Relaxed structures from a DFT study of interstitial C at the coincidence interface of C54 TiSi2(001) with Ru(0001)

They can include metastable forms and reference structures, such as a clean host or a free molecule. Learned potentials proposed many of the starting structures, and made any amorphous part.

A periodic cell (Ru48Si56Ti28), relaxed in r2SCAN with the first 24 atoms held:
132
Lattice="9.5153 0 0 4.7153 8.2648 0 -1.969 -2.0813 23.2306" pbc="T T T"
Ru 2.445 -1.379 18.909
Ru 7.202 -1.379 18.909
Ru 4.803 2.753 18.909
Ru 9.56 2.753 18.909
Ru 0.071 0.02 18.952
Ru 4.828 0.02 18.952
Ru 2.451 1.391 18.99
Ru 7.209 1.391 18.99
Ru 2.429 4.152 18.952
Ru 7.186 4.152 18.952
Ru 4.808 5.523 18.99
Ru 9.566 5.523 18.99
Si -0.658 -1.303 20.881
Si 4.1 -1.303 20.881
Si 1.756 -0.006 20.886
Si 6.514 -0.006 20.886
Si 1.7 2.829 20.881
Si 6.458 2.829 20.881
Si 4.114 4.127 20.886
Si 8.872 4.127 20.886
Ti 4.128 1.396 21.057
Ti 8.885 1.396 21.057
Ti 6.485 5.529 21.057
Ti 11.243 5.529 21.057
Si 0.184 0.095 2.029
Si 4.942 0.095 2.029
Ti 2.6 1.489 2.039
Ti 7.357 1.489 2.039
Si 5.013 2.886 2.035
Si 9.771 2.886 2.035
Si 2.542 4.227 2.029
Si 7.3 4.227 2.029
Ti 4.957 5.621 2.039
Ti 9.715 5.621 2.039
Si 7.371 7.018 2.035
Si 12.128 7.018 2.035
Si 3.821 0.817 4.167
Si 8.578 0.817 4.167
Si 1.374 2.159 4.167
Si 6.132 2.159 4.166
Ti 3.775 3.553 4.167
Ti 8.532 3.553 4.167
Si 6.178 4.949 4.167
Si 10.936 4.949 4.167
Si 3.732 6.291 4.167
Si 8.49 6.291 4.167
Ti 6.132 7.686 4.167
Ti 10.89 7.686 4.167
Si 1.451 0.828 6.297
Si 6.208 0.828 6.297
Si 3.751 2.149 6.302
Si 8.509 2.149 6.302
Ti 6.157 3.555 6.293
Ti 10.915 3.555 6.293
Si 3.808 4.961 6.297
Si 8.566 4.961 6.297
Si 6.109 6.281 6.302
Si 10.866 6.281 6.302
Ti 8.515 7.687 6.293
Ti 13.273 7.687 6.293
Si 2.572 0.061 8.419
Si 7.33 0.061 8.419
Si 2.62 2.901 8.43
Si 7.378 2.901 8.43
Si 4.93 4.194 8.42
Si 9.687 4.193 8.42
Si 4.978 7.033 8.43
Si 9.736 7.033 8.43
Ti 4.979 1.48 8.46
Ti 9.736 1.48 8.46
Ti 7.336 5.612 8.459
Ti 12.094 5.613 8.459
Ti 2.505 1.479 10.51
Ti 7.262 1.479 10.51
Ti 4.862 5.611 10.51
Ti 9.62 5.612 10.51
Si 0.112 0.113 10.675
Si 4.869 0.113 10.675
Si 4.903 2.79 10.677
Si 9.661 2.79 10.678
Si 2.469 4.245 10.674
Si 7.227 4.245 10.675
Si 7.261 6.922 10.678
Si 12.019 6.923 10.678
Ru 1.661 0.011 12.567
Ru 6.418 0.011 12.567
Ru 1.65 2.758 12.609
Ru 6.407 2.758 12.609
Ru 4.018 4.144 12.567
Ru 8.776 4.144 12.568
Ru 4.008 6.89 12.609
Ru 8.765 6.89 12.609
Ru 4.012 1.379 12.656
Ru 8.77 1.379 12.656
Ru 6.37 5.512 12.656
Ru 11.128 5.512 12.655
Ru 0.072 0.012 14.749
Ru 4.83 0.012 14.749
Ru 2.434 1.383 14.726
Ru 7.192 1.383 14.726
Ru 4.81 2.759 14.746
Ru 9.567 2.758 14.746
Ru 2.43 4.144 14.749
Ru 7.187 4.144 14.749
Ru 4.792 5.515 14.726
Ru 9.55 5.515 14.726
Ru 7.167 6.891 14.746
Ru 11.925 6.891 14.746
Ru -0.715 -1.373 16.812
Ru 4.043 -1.373 16.812
Ru 1.662 0.008 16.812
Ru 6.419 0.008 16.812
Ru 4.018 1.381 16.838
Ru 8.776 1.381 16.838
Ru 1.642 2.76 16.812
Ru 6.4 2.76 16.812
Ru 4.02 4.14 16.812
Ru 8.777 4.14 16.812
Ru 6.376 5.513 16.838
Ru 11.133 5.513 16.838
Si 0.575 -1.974 23.145
Si 5.333 -1.974 23.145
Ti 2.998 -0.589 23.102
Ti 7.756 -0.589 23.103
Si 0.663 0.792 23.134
Si 5.421 0.792 23.134
Si 2.933 2.158 23.145
Si 7.691 2.158 23.145
Ti 5.356 3.544 23.102
Ti 10.114 3.544 23.102
Si 3.021 4.924 23.134
Si 7.778 4.924 23.134

A slab (CRu48Si56Ti28), relaxed in r2SCAN with the first 24 atoms held:
133
Lattice="9.5153 0 0 4.7153 8.2648 0 0 0 34.15" pbc="T T F"
Ru 4.803 2.753 12.722
Ru 9.56 2.753 12.722
Ru 7.16 6.886 12.722
Ru 11.917 6.886 12.722
Ru 0.071 0.02 12.765
Ru 4.828 0.02 12.765
Ru 2.451 1.391 12.802
Ru 7.209 1.391 12.802
Ru 2.429 4.152 12.765
Ru 7.186 4.152 12.765
Ru 4.808 5.523 12.802
Ru 9.566 5.523 12.802
Si 1.7 2.829 14.694
Si 6.458 2.829 14.694
Si 4.114 4.127 14.698
Si 8.872 4.127 14.698
Si 4.057 6.962 14.694
Si 8.815 6.962 14.694
Si 6.471 8.259 14.698
Si 11.229 8.259 14.698
Ti 4.128 1.396 14.869
Ti 8.885 1.396 14.869
Ti 6.485 5.529 14.869
Ti 11.243 5.529 14.869
Ru 1.663 0.003 6.504
Ru 6.421 0.003 6.504
Ru 4.032 1.383 6.506
Ru 8.79 1.383 6.506
Ru 1.649 2.764 6.504
Ru 6.407 2.764 6.504
Ru 4.021 4.136 6.504
Ru 8.778 4.136 6.504
Ru 6.389 5.515 6.506
Ru 11.147 5.515 6.506
Ru 4.007 6.896 6.504
Ru 8.765 6.897 6.504
Ru 0.073 0.011 8.525
Ru 4.831 0.011 8.525
Ru 2.445 1.387 8.525
Ru 7.203 1.387 8.524
Ru 4.816 2.761 8.523
Ru 9.574 2.761 8.523
Ru 2.431 4.144 8.525
Ru 7.188 4.144 8.526
Ru 4.803 5.519 8.525
Ru 9.561 5.519 8.524
Ru 7.174 6.894 8.523
Ru 11.931 6.894 8.523
Ru 1.664 0.004 10.62
Ru 6.421 0.004 10.619
Ru 4.026 1.385 10.639
Ru 8.784 1.385 10.639
Ru 1.639 2.765 10.62
Ru 6.397 2.765 10.62
Ru 4.021 4.136 10.62
Ru 8.779 4.136 10.619
Ru 6.384 5.517 10.639
Ru 11.142 5.517 10.639
Ru 3.996 6.897 10.62
Ru 8.754 6.897 10.62
Si 0.666 0.799 16.947
Si 5.423 0.797 16.946
Ti 5.359 3.551 16.913
Ti 10.117 3.551 16.919
Si 3.023 4.93 16.946
Si 7.782 4.932 16.948
Ti 7.717 7.683 16.916
Ti 12.474 7.683 16.914
Si 2.936 2.163 16.96
Si 7.694 2.164 16.958
Si 5.294 6.298 16.957
Si 10.051 6.297 16.959
Si 3.048 0.81 19.083
Si 7.806 0.808 19.074
Si 5.334 2.154 19.068
Si 10.096 2.153 19.079
Ti 2.991 3.547 19.085
Ti 7.75 3.545 19.085
Si 5.406 4.941 19.074
Si 10.16 4.942 19.085
Si 7.691 6.284 19.077
Si 12.449 6.287 19.068
Ti 5.35 7.678 19.087
Ti 10.106 7.679 19.088
Si 4.162 0.081 21.22
Si 8.92 0.082 21.213
Ti 1.811 1.474 21.22
Ti 6.565 1.477 21.198
Si 4.214 2.871 21.209
Si 8.968 2.865 21.212
Si 6.522 4.217 21.209
Si 11.284 4.224 21.212
Ti 4.168 5.612 21.198
Ti 8.922 5.615 21.22
Si 6.574 7.008 21.22
Si 11.331 7.007 21.213
Si 6.524 0.078 23.328
Ti 4.197 1.486 23.341
Ti 8.95 1.468 23.342
Si 1.823 2.88 23.334
Si 6.609 2.867 23.326
Si 4.128 4.22 23.325
Si 8.914 4.208 23.334
Ti 6.54 5.603 23.341
Ti 11.303 5.622 23.342
Si 4.213 7.01 23.328
Si 1.806 0.065 23.373
Si 8.931 7.023 23.373
Ti 5.368 3.544 25.434
Si 0.665 0.813 25.501
Si 5.412 0.838 25.507
Si 7.707 2.089 25.481
Si 2.973 2.205 25.456
Ti 10.125 3.544 25.481
Si 7.764 4.883 25.456
Si 3.029 4.999 25.481
Si 5.324 6.249 25.506
Si 10.071 6.275 25.501
Ti 12.483 7.676 25.453
Ti 7.725 7.676 25.584
Si 10.103 2.118 27.63
Si 5.308 2.253 27.639
Ti 7.772 3.421 27.605
Ti 2.965 3.666 27.605
Si 5.426 4.834 27.639
Si 10.148 4.97 27.63
Ti 5.519 7.637 27.606
Ti 9.932 7.716 27.607
Si 7.918 0.642 27.711
Si 2.966 1.153 27.658
Si 7.768 5.935 27.658
Si 12.334 6.444 27.711
C 7.726 7.676 28.046

A slab (CRu48Si56Ti28), relaxed in r2SCAN with the first 24 atoms held:
133
Lattice="9.5153 0 0 4.7153 8.2648 0 0 0 34.15" pbc="T T F"
Ru 4.803 2.753 12.722
Ru 9.56 2.753 12.722
Ru 7.16 6.886 12.722
Ru 11.917 6.886 12.722
Ru 0.071 0.02 12.765
Ru 4.828 0.02 12.765
Ru 2.451 1.391 12.802
Ru 7.209 1.391 12.802
Ru 2.429 4.152 12.765
Ru 7.186 4.152 12.765
Ru 4.808 5.523 12.802
Ru 9.566 5.523 12.802
Si 1.7 2.829 14.694
Si 6.458 2.829 14.694
Si 4.114 4.127 14.698
Si 8.872 4.127 14.698
Si 4.057 6.962 14.694
Si 8.815 6.962 14.694
Si 6.471 8.259 14.698
Si 11.229 8.259 14.698
Ti 4.128 1.396 14.869
Ti 8.885 1.396 14.869
Ti 6.485 5.529 14.869
Ti 11.243 5.529 14.869
Ru 1.663 0.003 6.504
Ru 6.421 0.004 6.504
Ru 4.032 1.383 6.506
Ru 8.79 1.383 6.506
Ru 1.649 2.764 6.504
Ru 6.407 2.764 6.504
Ru 4.021 4.136 6.504
Ru 8.779 4.136 6.504
Ru 6.389 5.515 6.506
Ru 11.147 5.515 6.506
Ru 4.007 6.897 6.504
Ru 8.765 6.896 6.504
Ru 0.073 0.011 8.525
Ru 4.831 0.011 8.525
Ru 2.445 1.387 8.524
Ru 7.203 1.387 8.524
Ru 4.816 2.761 8.523
Ru 9.574 2.761 8.523
Ru 2.431 4.144 8.525
Ru 7.188 4.143 8.525
Ru 4.803 5.519 8.525
Ru 9.561 5.519 8.525
Ru 7.174 6.893 8.523
Ru 11.931 6.893 8.523
Ru 1.664 0.004 10.619
Ru 6.421 0.004 10.619
Ru 4.026 1.385 10.639
Ru 8.784 1.384 10.639
Ru 1.639 2.765 10.62
Ru 6.396 2.765 10.62
Ru 4.021 4.136 10.619
Ru 8.779 4.136 10.62
Ru 6.384 5.517 10.639
Ru 11.142 5.517 10.639
Ru 3.996 6.897 10.62
Ru 8.754 6.897 10.62
Si 0.664 0.796 16.947
Si 5.422 0.796 16.947
Ti 5.357 3.549 16.917
Ti 10.115 3.549 16.915
Si 3.022 4.93 16.947
Si 7.78 4.93 16.947
Ti 7.715 7.682 16.916
Ti 12.473 7.682 16.914
Si 2.934 2.162 16.958
Si 7.692 2.162 16.959
Si 5.291 6.296 16.959
Si 10.05 6.296 16.958
Si 3.044 0.808 19.08
Si 7.803 0.808 19.08
Si 5.335 2.152 19.073
Si 10.089 2.151 19.072
Ti 2.987 3.544 19.082
Ti 7.745 3.545 19.083
Si 5.398 4.94 19.08
Si 10.158 4.94 19.078
Si 7.688 6.283 19.073
Si 12.444 6.282 19.073
Ti 5.345 7.677 19.089
Ti 10.103 7.677 19.089
Si 4.156 0.078 21.217
Si 8.912 0.077 21.218
Ti 1.802 1.473 21.21
Ti 6.563 1.468 21.212
Si 4.204 2.861 21.206
Si 8.964 2.867 21.21
Si 6.521 4.222 21.206
Si 11.277 4.216 21.21
Ti 4.16 5.616 21.213
Ti 8.921 5.61 21.21
Si 6.57 7.005 21.218
Si 11.329 7.006 21.218
Si 1.772 0.065 23.345
Ti 4.192 1.474 23.339
Ti 8.951 1.474 23.34
Si 1.829 2.875 23.334
Si 6.585 2.872 23.312
Si 4.138 4.21 23.311
Si 8.893 4.206 23.334
Ti 6.531 5.609 23.34
Ti 11.287 5.609 23.34
Si 8.95 7.017 23.346
Si 6.55 0.065 23.372
Si 4.172 7.017 23.373
Si 7.726 2.193 25.441
Ti 5.36 3.54 25.43
Si 2.995 4.887 25.44
Si 0.649 0.807 25.499
Si 5.413 0.837 25.506
Si 2.947 2.104 25.464
Ti 10.118 3.54 25.492
Si 7.774 4.976 25.465
Si 5.307 6.243 25.506
Si 10.071 6.273 25.499
Ti 7.718 7.672 25.511
Ti 12.475 7.672 25.581
Si 3.313 0.859 27.649
Si 10.131 2.092 27.622
Ti 2.972 3.461 27.575
Ti 7.748 3.619 27.576
Si 10.104 4.987 27.622
Ti 5.152 7.668 27.604
Ti 10.284 7.677 27.604
Si 7.809 1.149 27.653
Si 5.394 2.273 27.658
Si 5.326 4.805 27.658
Si 12.426 5.93 27.653
Si 7.404 6.221 27.65
C 12.475 7.672 28.016

A slab (Ru48Si56Ti28), relaxed in r2SCAN with the first 24 atoms held:
132
Lattice="9.5153 0 0 4.7153 8.2648 0 0 0 34.15" pbc="T T F"
Ru 4.803 2.753 12.722
Ru 9.56 2.753 12.722
Ru 7.16 6.886 12.722
Ru 11.917 6.886 12.722
Ru 0.071 0.02 12.765
Ru 4.828 0.02 12.765
Ru 2.451 1.391 12.802
Ru 7.209 1.391 12.802
Ru 2.429 4.152 12.765
Ru 7.186 4.152 12.765
Ru 4.808 5.523 12.802
Ru 9.566 5.523 12.802
Si 1.7 2.829 14.694
Si 6.458 2.829 14.694
Si 4.114 4.127 14.698
Si 8.872 4.127 14.698
Si 4.057 6.962 14.694
Si 8.815 6.962 14.694
Si 6.471 8.259 14.698
Si 11.229 8.259 14.698
Ti 4.128 1.396 14.869
Ti 8.885 1.396 14.869
Ti 6.485 5.529 14.869
Ti 11.243 5.529 14.869
Ru 1.663 0.004 6.504
Ru 6.421 0.003 6.504
Ru 4.032 1.383 6.506
Ru 8.79 1.382 6.506
Ru 1.649 2.764 6.504
Ru 6.407 2.764 6.504
Ru 4.021 4.136 6.504
Ru 8.779 4.136 6.504
Ru 6.39 5.515 6.506
Ru 11.147 5.515 6.506
Ru 4.007 6.897 6.504
Ru 8.765 6.896 6.504
Ru 0.073 0.011 8.525
Ru 4.831 0.011 8.525
Ru 2.446 1.387 8.524
Ru 7.203 1.387 8.524
Ru 4.816 2.761 8.523
Ru 9.574 2.761 8.523
Ru 2.431 4.144 8.525
Ru 7.188 4.144 8.526
Ru 4.803 5.519 8.524
Ru 9.561 5.519 8.524
Ru 7.174 6.893 8.523
Ru 11.931 6.894 8.523
Ru 1.664 0.004 10.619
Ru 6.421 0.004 10.619
Ru 4.026 1.385 10.639
Ru 8.784 1.384 10.639
Ru 1.639 2.765 10.62
Ru 6.396 2.765 10.62
Ru 4.021 4.136 10.619
Ru 8.779 4.136 10.619
Ru 6.384 5.517 10.639
Ru 11.142 5.517 10.639
Ru 3.997 6.897 10.62
Ru 8.754 6.897 10.62
Si 0.666 0.799 16.947
Si 5.424 0.798 16.947
Ti 5.359 3.551 16.916
Ti 10.117 3.55 16.915
Si 3.024 4.931 16.947
Si 7.782 4.93 16.947
Ti 7.717 7.683 16.916
Ti 12.475 7.683 16.915
Si 2.936 2.164 16.958
Si 7.694 2.163 16.959
Si 5.293 6.297 16.959
Si 10.052 6.296 16.959
Si 3.046 0.81 19.078
Si 7.808 0.81 19.081
Si 5.338 2.153 19.072
Si 10.091 2.152 19.074
Ti 2.991 3.546 19.086
Ti 7.752 3.547 19.086
Si 5.404 4.942 19.078
Si 10.165 4.942 19.081
Si 7.695 6.285 19.072
Si 12.449 6.285 19.074
Ti 5.349 7.678 19.086
Ti 10.109 7.679 19.086
Si 4.165 0.086 21.208
Si 8.923 0.083 21.218
Ti 1.809 1.484 21.212
Ti 6.568 1.472 21.212
Si 4.216 2.87 21.208
Si 8.973 2.874 21.218
Si 6.522 4.218 21.208
Si 11.28 4.215 21.217
Ti 4.167 5.617 21.212
Ti 8.925 5.605 21.212
Si 6.573 7.002 21.208
Si 11.331 7.006 21.218
Si 1.783 0.074 23.316
Ti 4.191 1.478 23.336
Ti 8.949 1.478 23.345
Si 6.598 2.881 23.316
Si 4.141 4.206 23.315
Ti 6.549 5.611 23.336
Ti 11.306 5.611 23.344
Si 8.956 7.013 23.316
Si 6.553 0.074 23.364
Si 1.829 2.881 23.365
Si 8.91 4.207 23.364
Si 4.186 7.013 23.365
Ti 5.369 3.543 25.442
Ti 7.727 7.676 25.442
Si 0.648 0.756 25.46
Si 5.413 0.854 25.491
Si 2.968 2.1 25.491
Si 7.733 2.199 25.46
Si 3.007 4.889 25.46
Si 7.771 4.986 25.491
Si 5.325 6.233 25.491
Si 10.091 6.332 25.46
Ti 10.127 3.543 25.559
Ti 12.485 7.676 25.56
Si 7.771 1.03 27.6
Si 10.129 1.927 27.601
Ti 2.926 3.473 27.598
Ti 7.813 3.614 27.599
Si 10.125 5.16 27.601
Si 12.484 6.057 27.601
Ti 5.284 7.606 27.599
Ti 10.171 7.746 27.599
Si 3.029 0.681 27.657
Si 5.353 2.271 27.657
Si 5.387 4.816 27.656
Si 7.711 6.406 27.657

A slab (CRu48Si56Ti28), relaxed in r2SCAN with the first 24 atoms held:
133
Lattice="9.5153 0 0 4.7153 8.2648 0 0 0 34.15" pbc="T T F"
Ru 4.803 2.753 12.722
Ru 9.56 2.753 12.722
Ru 7.16 6.886 12.722
Ru 11.917 6.886 12.722
Ru 0.071 0.02 12.765
Ru 4.828 0.02 12.765
Ru 2.451 1.391 12.802
Ru 7.209 1.391 12.802
Ru 2.429 4.152 12.765
Ru 7.186 4.152 12.765
Ru 4.808 5.523 12.802
Ru 9.566 5.523 12.802
Si 1.7 2.829 14.694
Si 6.458 2.829 14.694
Si 4.114 4.127 14.698
Si 8.872 4.127 14.698
Si 4.057 6.962 14.694
Si 8.815 6.962 14.694
Si 6.471 8.259 14.698
Si 11.229 8.259 14.698
Ti 4.128 1.396 14.869
Ti 8.885 1.396 14.869
Ti 6.485 5.529 14.869
Ti 11.243 5.529 14.869
Ru 1.663 0.003 6.504
Ru 6.421 0.004 6.504
Ru 4.032 1.383 6.506
Ru 8.79 1.383 6.506
Ru 1.649 2.764 6.504
Ru 6.407 2.764 6.504
Ru 4.021 4.136 6.504
Ru 8.779 4.136 6.504
Ru 6.39 5.515 6.506
Ru 11.147 5.515 6.506
Ru 4.007 6.897 6.504
Ru 8.765 6.897 6.504
Ru 0.073 0.011 8.525
Ru 4.831 0.011 8.525
Ru 2.445 1.387 8.525
Ru 7.203 1.387 8.525
Ru 4.816 2.761 8.523
Ru 9.574 2.761 8.522
Ru 2.431 4.144 8.525
Ru 7.188 4.144 8.525
Ru 4.803 5.519 8.525
Ru 9.561 5.519 8.524
Ru 7.174 6.894 8.523
Ru 11.931 6.894 8.523
Ru 1.664 0.004 10.619
Ru 6.421 0.004 10.62
Ru 4.026 1.385 10.639
Ru 8.784 1.385 10.639
Ru 1.639 2.765 10.62
Ru 6.396 2.765 10.62
Ru 4.021 4.136 10.619
Ru 8.779 4.136 10.619
Ru 6.384 5.517 10.639
Ru 11.142 5.517 10.639
Ru 3.996 6.897 10.62
Ru 8.754 6.897 10.62
Si 0.666 0.799 16.947
Si 5.424 0.798 16.946
Ti 5.359 3.551 16.914
Ti 10.117 3.55 16.917
Si 3.024 4.93 16.945
Si 7.781 4.931 16.947
Ti 7.717 7.684 16.917
Ti 12.474 7.683 16.914
Si 2.936 2.164 16.958
Si 7.693 2.165 16.957
Si 5.293 6.298 16.956
Si 10.052 6.297 16.959
Si 3.047 0.81 19.083
Si 7.805 0.81 19.076
Si 5.335 2.153 19.069
Si 10.092 2.153 19.077
Ti 2.991 3.548 19.085
Ti 7.75 3.547 19.084
Si 5.406 4.942 19.078
Si 10.161 4.943 19.083
Si 7.693 6.285 19.077
Si 12.449 6.286 19.072
Ti 5.35 7.678 19.085
Ti 10.106 7.679 19.084
Si 4.163 0.081 21.214
Si 8.922 0.084 21.206
Ti 1.809 1.479 21.218
Ti 6.566 1.479 21.205
Si 4.214 2.873 21.206
Si 8.973 2.877 21.214
Si 6.522 4.218 21.21
Si 11.282 4.222 21.216
Ti 4.166 5.611 21.206
Ti 8.924 5.611 21.219
Si 6.569 7 21.216
Si 11.329 7.003 21.21
Si 1.8 0.066 23.345
Si 6.532 0.08 23.333
Ti 4.191 1.483 23.33
Ti 8.946 1.475 23.331
Si 1.821 2.89 23.345
Si 6.604 2.876 23.334
Si 4.145 4.208 23.327
Ti 6.557 5.6 23.346
Ti 11.295 5.622 23.346
Si 4.19 7.012 23.328
Si 8.914 4.206 23.356
Si 8.937 7.015 23.357
Si 0.655 0.801 25.455
Si 5.407 0.837 25.461
Si 7.729 2.119 25.461
Si 2.965 2.153 25.454
Ti 5.358 3.546 25.469
Ti 10.148 3.57 25.543
Si 7.778 4.884 25.5
Si 3.004 4.95 25.457
Si 5.331 6.27 25.457
Si 10.072 6.336 25.499
Ti 7.702 7.649 25.543
Ti 12.492 7.674 25.469
Si 7.969 0.763 27.619
Si 3 0.952 27.592
Si 10.135 2.003 27.593
Si 5.166 2.191 27.619
Ti 7.608 3.361 27.648
Ti 2.9 3.566 27.578
Si 5.33 5.015 27.592
Si 10.151 5.185 27.646
Si 7.7 6.035 27.647
Si 12.521 6.205 27.593
Ti 5.435 7.653 27.579
Ti 10.242 7.859 27.647
C 6.569 1.479 28.5

A slab (CRu48Si56Ti28), relaxed in r2SCAN with the first 24 atoms held:
133
Lattice="9.5153 0 0 4.7153 8.2648 0 0 0 34.15" pbc="T T F"
Ru 4.803 2.753 12.722
Ru 9.56 2.753 12.722
Ru 7.16 6.886 12.722
Ru 11.917 6.886 12.722
Ru 0.071 0.02 12.765
Ru 4.828 0.02 12.765
Ru 2.451 1.391 12.802
Ru 7.209 1.391 12.802
Ru 2.429 4.152 12.765
Ru 7.186 4.152 12.765
Ru 4.808 5.523 12.802
Ru 9.566 5.523 12.802
Si 1.7 2.829 14.694
Si 6.458 2.829 14.694
Si 4.114 4.127 14.698
Si 8.872 4.127 14.698
Si 4.057 6.962 14.694
Si 8.815 6.962 14.694
Si 6.471 8.259 14.698
Si 11.229 8.259 14.698
Ti 4.128 1.396 14.869
Ti 8.885 1.396 14.869
Ti 6.485 5.529 14.869
Ti 11.243 5.529 14.869
Ru 1.663 0.004 6.504
Ru 6.421 0.004 6.504
Ru 4.032 1.383 6.506
Ru 8.79 1.383 6.506
Ru 1.649 2.764 6.504
Ru 6.407 2.764 6.504
Ru 4.021 4.136 6.504
Ru 8.779 4.136 6.504
Ru 6.39 5.515 6.506
Ru 11.147 5.515 6.506
Ru 4.007 6.897 6.504
Ru 8.765 6.897 6.504
Ru 0.073 0.011 8.525
Ru 4.831 0.011 8.525
Ru 2.446 1.387 8.525
Ru 7.203 1.387 8.524
Ru 4.816 2.761 8.523
Ru 9.574 2.761 8.523
Ru 2.431 4.144 8.525
Ru 7.189 4.144 8.525
Ru 4.803 5.519 8.525
Ru 9.561 5.519 8.525
Ru 7.174 6.894 8.523
Ru 11.932 6.894 8.523
Ru 1.664 0.004 10.619
Ru 6.422 0.004 10.619
Ru 4.026 1.385 10.639
Ru 8.784 1.385 10.639
Ru 1.639 2.765 10.62
Ru 6.396 2.765 10.619
Ru 4.021 4.136 10.62
Ru 8.779 4.136 10.62
Ru 6.384 5.517 10.639
Ru 11.142 5.517 10.639
Ru 3.996 6.897 10.62
Ru 8.754 6.897 10.62
Si 0.666 0.799 16.948
Si 5.426 0.798 16.943
Ti 5.359 3.552 16.914
Ti 10.117 3.552 16.918
Si 3.025 4.93 16.943
Si 7.782 4.932 16.948
Ti 7.717 7.683 16.919
Ti 12.475 7.684 16.913
Si 2.936 2.163 16.957
Si 7.693 2.168 16.957
Si 5.293 6.299 16.957
Si 10.051 6.297 16.957
Si 3.045 0.813 19.086
Si 7.802 0.814 19.074
Si 5.335 2.152 19.068
Si 10.094 2.152 19.08
Ti 2.992 3.546 19.079
Ti 7.75 3.546 19.086
Si 5.407 4.944 19.074
Si 10.162 4.946 19.083
Si 7.692 6.283 19.081
Si 12.451 6.284 19.061
Ti 5.35 7.679 19.086
Ti 10.103 7.683 19.081
Si 4.162 0.089 21.217
Si 8.921 0.1 21.201
Ti 1.809 1.475 21.229
Ti 6.566 1.483 21.21
Si 4.214 2.863 21.2
Si 8.972 2.87 21.221
Si 6.519 4.214 21.209
Si 11.281 4.208 21.205
Ti 4.165 5.611 21.199
Ti 8.926 5.608 21.224
Si 6.573 7.007 21.225
Si 11.336 7.016 21.187
Si 6.519 0.078 23.322
Ti 4.184 1.498 23.347
Ti 8.97 1.467 23.348
Si 4.177 4.215 23.322
Ti 6.554 5.583 23.347
Ti 11.286 5.633 23.292
Si 4.182 7.018 23.308
Si 1.808 0.067 23.377
Si 1.829 2.887 23.363
Si 6.599 2.87 23.356
Si 8.926 4.191 23.356
Si 8.926 7.021 23.355
Si 2.904 4.839 25.309
Si 5.364 6.351 25.37
Si 0.654 0.75 25.53
Si 5.409 0.837 25.452
Si 7.745 2.105 25.462
Si 2.989 2.184 25.531
Ti 5.401 3.547 25.521
Si 7.805 4.894 25.487
Si 10.065 6.283 25.451
Ti 12.45 7.606 25.466
Ti 10.131 3.494 25.572
Ti 7.74 7.68 25.589
C 3.806 5.929 26.552
Ti 9.955 7.722 27.538
Si 7.766 0.775 27.586
Ti 8.032 3.426 27.597
Ti 3.355 3.916 27.578
Si 10.25 5.123 27.59
Si 7.613 6.008 27.622
Ti 5.181 7.349 27.606
Si 3.129 1.162 27.707
Si 5.539 2.107 27.677
Si 10.124 1.75 27.75
Si 12.238 6.63 28.037
Si 5.794 4.422 28.236
